Relaxed structures: Pm-3m SrMg(100) on I4/mcm Ba3SiO5(112)

9 cells of SrMg(100) on 2 of Ba3SiO5(112), with [01-3] along [1-31]; the film is strained by +2.8% and −3.4% in the plane and +0.4% along its normal. The learned potential PET-MAD placed the film on the substrate, for up to three pairs of terminations. DFT then relaxed up to 6 Å on each side of the interface, with the rest of the substrate held and the rest of the film rigid, and the same atoms of each slab alone.

The interface (60 Ba, 27 Mg, 100 O, 20 Si and 27 Sr atoms), relaxed in r2SCAN+rVV10:
234
Lattice="7.6082 10.2555 0 -7.6082 10.2555 0 0 0 44.8" pbc="T T F"
Ba -0.723 10.915 7.014
Ba 6.885 10.915 7.014
Ba -3.589 5.112 7.171
O -2.75 12.87 7.21
O 4.858 12.87 7.21
Ba -3.589 15.367 7.171
O -1.535 8.958 8.119
O 6.074 8.958 8.119
Ba 0.96 7.552 8.153
Ba 0.96 17.807 8.153
O -1.525 6.344 8.268
O -3.919 7.573 8.287
O 3.689 7.572 8.287
O -1.525 16.599 8.268
O 1.861 5.057 8.429
O 1.861 15.313 8.429
O -6.46 10.308 8.473
O 1.148 10.308 8.473
Si -2.341 7.684 8.72
Si 5.267 7.684 8.72
Si -2.375 12.84 8.789
Si 5.233 12.84 8.789
O -0.751 2.461 8.974
O -0.751 12.716 8.974
Ba 1.876 2.54 9.056
Ba 1.876 12.796 9.056
O -3.074 11.57 9.548
O 4.534 11.57 9.548
O -2.974 14.182 9.517
O 4.634 14.182 9.517
O -2.357 7.791 10.363
O 5.251 7.791 10.363
Ba -4.475 9.604 10.409
Ba 3.133 9.604 10.409
Ba -0.697 5.059 10.555
Ba 3.138 5.839 10.626
Ba -0.699 10.253 10.632
Ba 6.909 10.253 10.632
Ba -0.697 15.315 10.555
Ba 3.138 16.094 10.626
O 0.89 7.673 10.795
O 0.89 17.928 10.795
O 1.756 3.869 11.748
O 1.756 14.124 11.748
O -5.858 11.507 11.752
O 1.75 11.507 11.752
Ba -3.259 12.808 11.976
Ba 4.349 12.808 11.976
O -0.572 2.576 12.162
O -0.572 12.831 12.162
Si 1.044 2.564 12.444
O -2.76 5.128 12.444
Si 1.044 7.692 12.444
O -2.76 10.256 12.444
O 4.848 10.255 12.444
Si 1.044 12.819 12.444
O -2.76 15.383 12.444
Si 1.044 17.947 12.444
O -4.952 7.692 12.751
O 2.656 7.692 12.751
Ba -2.288 7.692 12.96
Ba 5.32 7.692 12.96
O 0.317 6.378 13.107
O 0.317 9.005 13.107
O 0.317 16.634 13.107
O 0.317 19.261 13.107
O 1.203 2.564 14.077
O 1.203 12.819 14.077
Ba -1.032 4.428 14.338
Ba 2.772 5.128 14.338
Ba -4.836 10.255 14.338
Ba 2.772 10.255 14.338
Ba -1.032 10.955 14.338
Ba 6.576 10.955 14.338
Ba -1.032 14.684 14.338
Ba 2.772 15.383 14.338
O -3.267 12.819 14.598
O 4.342 12.819 14.598
O -2.381 6.378 15.569
O -2.381 9.005 15.569
O 5.227 9.005 15.569
O -2.381 16.634 15.569
Ba 0.225 7.692 15.715
Ba 0.225 17.947 15.715
O -4.72 7.692 15.924
O 2.888 7.692 15.924
O 0.696 5.128 16.232
Si -3.108 7.692 16.232
Si 4.5 7.692 16.232
O -6.912 10.256 16.232
O 0.696 10.256 16.232
Si -3.108 12.819 16.232
Si 4.5 12.819 16.232
O 0.696 15.383 16.232
O -1.496 2.564 16.539
O -1.496 12.819 16.539
Ba 1.168 2.564 16.749
Ba 1.168 12.819 16.749
O -3.835 11.506 16.895
O 3.773 11.506 16.895
O -3.835 14.133 16.895
O 3.773 14.133 16.895
O -2.949 7.692 17.865
O 4.659 7.692 17.865
Ba -1.38 5.128 18.126
Ba 2.424 5.827 18.126
Ba -5.184 9.556 18.126
Ba 2.424 9.556 18.126
Ba -1.38 10.255 18.126
Ba 6.228 10.255 18.126
Ba -1.38 15.383 18.126
Ba 2.424 16.083 18.126
O 0.189 7.692 18.387
O 0.189 17.947 18.387
O 1.075 3.877 19.357
O -6.533 11.506 19.357
O 1.075 11.506 19.357
O 1.075 14.133 19.357
Ba -3.928 12.819 19.503
Ba 3.681 12.819 19.503
O -1.264 2.564 19.713
O -1.264 12.819 19.713
O 4.226 10.251 19.914
Si 0.347 2.574 20.03
Si 0.366 7.683 20.031
O -3.382 10.267 19.955
Si 0.345 12.826 20.033
Si 0.378 17.936 20.025
O -3.439 5.081 20.099
O -3.447 15.339 20.12
O -5.61 7.663 20.262
O 1.981 7.668 20.311
Ba -2.927 7.726 20.472
Ba 4.689 7.72 20.456
O -0.343 6.373 20.742
O -0.347 8.988 20.712
O -0.33 16.628 20.748
O -0.332 19.24 20.705
O 0.501 2.648 21.673
O 0.48 12.894 21.679
Ba -5.543 10.241 21.82
Ba 2.08 10.216 21.829
Ba 2.087 15.452 21.815
Ba -1.733 4.455 21.897
Ba 2.106 5.233 21.872
Ba -1.748 14.686 21.932
Ba -1.678 10.918 21.971
Ba 5.937 10.929 21.953
O 3.758 12.537 22.084
O -3.784 12.61 22.132
O 4.431 8.985 22.802
O -3.182 8.988 22.9
O -3.246 6.385 22.965
O 4.424 6.375 23.026
O -5.54 7.775 23.329
Ba -0.564 17.976 23.421
Ba -0.555 7.81 23.516
Si -3.936 7.731 23.605
O 2.175 7.754 23.57
Si 3.802 7.757 23.659
O -7.436 10.276 23.725
Si -3.928 12.785 23.736
Si 3.673 12.768 23.68
O 0.272 10.281 23.793
O 2.776 14.081 23.988
O 2.818 3.865 24.058
O 5.227 12.932 24.249
O -2.408 12.883 24.395
Ba 0.42 2.692 24.517
O -0.451 5.354 24.528
O -4.566 11.505 24.528
O 3.119 11.517 24.567
Ba 0.413 12.857 24.553
O -0.501 15.519 24.606
O -3.696 7.713 25.219
O 4.316 7.867 25.219
Ba -3.022 5.119 25.331
Ba -5.903 9.492 25.472
Ba -3.016 15.413 25.496
Ba 1.946 9.503 25.576
Mg 4.766 11.723 25.948
Mg -2.973 11.56 25.952
Mg 0.17 5.78 26.367
Mg 0.22 16.002 26.377
Mg 5.323 8.579 26.826
Mg -3.39 7.903 27.13
Mg -1.08 9.657 27.585
Mg 0.165 0.991 28.067
Mg -1.425 3.621 28.07
Sr -0.513 12.711 29.182
Sr 1.658 3.745 29.324
Sr 2.9 14.889 29.28
Sr 0.464 18.158 29.325
Sr 4.87 11.157 29.449
Sr 1.96 8.885 29.499
Sr -3.921 10.453 29.469
Sr -1.245 6.799 29.568
Sr -2.755 16.143 29.558
Mg -1.575 3.82 31.339
Mg -7.074 10.964 31.291
Mg -0.905 9.828 31.417
Mg 2.25 12.021 31.541
Mg -4.277 7.434 31.557
Mg -3.271 13.207 31.591
Mg 0.058 15.38 31.598
Mg 1.709 6.263 31.715
Mg 5.121 8.568 31.676
Sr 1.24 3.451 33.622
Sr -1.296 6.87 33.622
Sr 2.086 9.149 33.622
Sr -3.832 10.289 33.622
Sr 5.467 11.428 33.622
Sr -0.45 12.568 33.622
Sr 2.931 14.847 33.622
Sr -2.986 15.986 33.622
Sr 0.395 18.265 33.622
Mg -1.721 4.018 35.706
Mg 1.661 6.297 35.706
Mg -4.257 7.437 35.706
Mg 5.042 8.576 35.706
Mg -0.875 9.716 35.706
Mg -6.793 10.855 35.706
Mg 2.506 11.995 35.706
Mg -3.411 13.134 35.706
Mg -0.03 15.413 35.706
Sr 1.235 3.448 37.795
Sr -1.301 6.867 37.795
Sr 2.081 9.146 37.795
Sr -3.837 10.285 37.795
Sr 5.462 11.425 37.795
Sr -0.455 12.564 37.795
Sr 2.926 14.843 37.795
Sr -2.991 15.983 37.795
Sr 0.39 18.262 37.795

The strained slab of Pm-3m SrMg(100) alone (27 Mg and 27 Sr atoms), relaxed in r2SCAN+rVV10:
54
Lattice="7.6082 10.2555 0 -7.6082 10.2555 0 0 0 24" pbc="T T F"
Mg -2.199 9.909 6.438
Mg 3.93 11.765 6.411
Mg 1.518 5.309 6.58
Mg 0.158 16.433 6.567
Mg -1.212 3.524 6.785
Mg -4.706 7.929 6.786
Mg 5.707 8.928 6.774
Mg -4.03 12.768 6.769
Mg -6.773 10.85 6.988
Sr 2.183 9.141 8.543
Sr -0.514 12.564 8.555
Sr -1.281 6.885 8.699
Sr 2.961 14.809 8.684
Sr -2.963 15.979 8.654
Sr 1.273 3.409 9.238
Sr -3.88 10.297 9.219
Sr 5.558 11.407 9.22
Sr 0.409 18.294 9.242
Mg -0.672 9.725 10.928
Mg 2.349 11.98 10.928
Mg 1.743 6.461 10.954
Mg -4.141 7.302 11.047
Mg 4.896 8.474 11.032
Mg -3.221 13.228 11.036
Mg -0.057 15.242 10.954
Mg -1.791 4.141 11.051
Mg -6.768 10.853 11.269
Sr 1.262 3.445 13.127
Sr -1.274 6.864 13.127
Sr 2.107 9.143 13.127
Sr -3.81 10.282 13.127
Sr 5.488 11.421 13.127
Sr -0.429 12.561 13.127
Sr 2.952 14.84 13.127
Sr -2.965 15.979 13.127
Sr 0.416 18.259 13.127
Mg -1.699 4.012 15.211
Mg 1.682 6.291 15.211
Mg -4.235 7.43 15.211
Mg 5.064 8.57 15.211
Mg -0.854 9.709 15.211
Mg -6.771 10.849 15.211
Mg 2.527 11.988 15.211
Mg -3.39 13.128 15.211
Mg -0.009 15.407 15.211
Sr 1.257 3.442 17.299
Sr -1.279 6.86 17.299
Sr 2.102 9.139 17.299
Sr -3.816 10.279 17.299
Sr 5.483 11.418 17.299
Sr -0.434 12.558 17.299
Sr 2.947 14.837 17.299
Sr -2.97 15.976 17.299
Sr 0.411 18.255 17.299
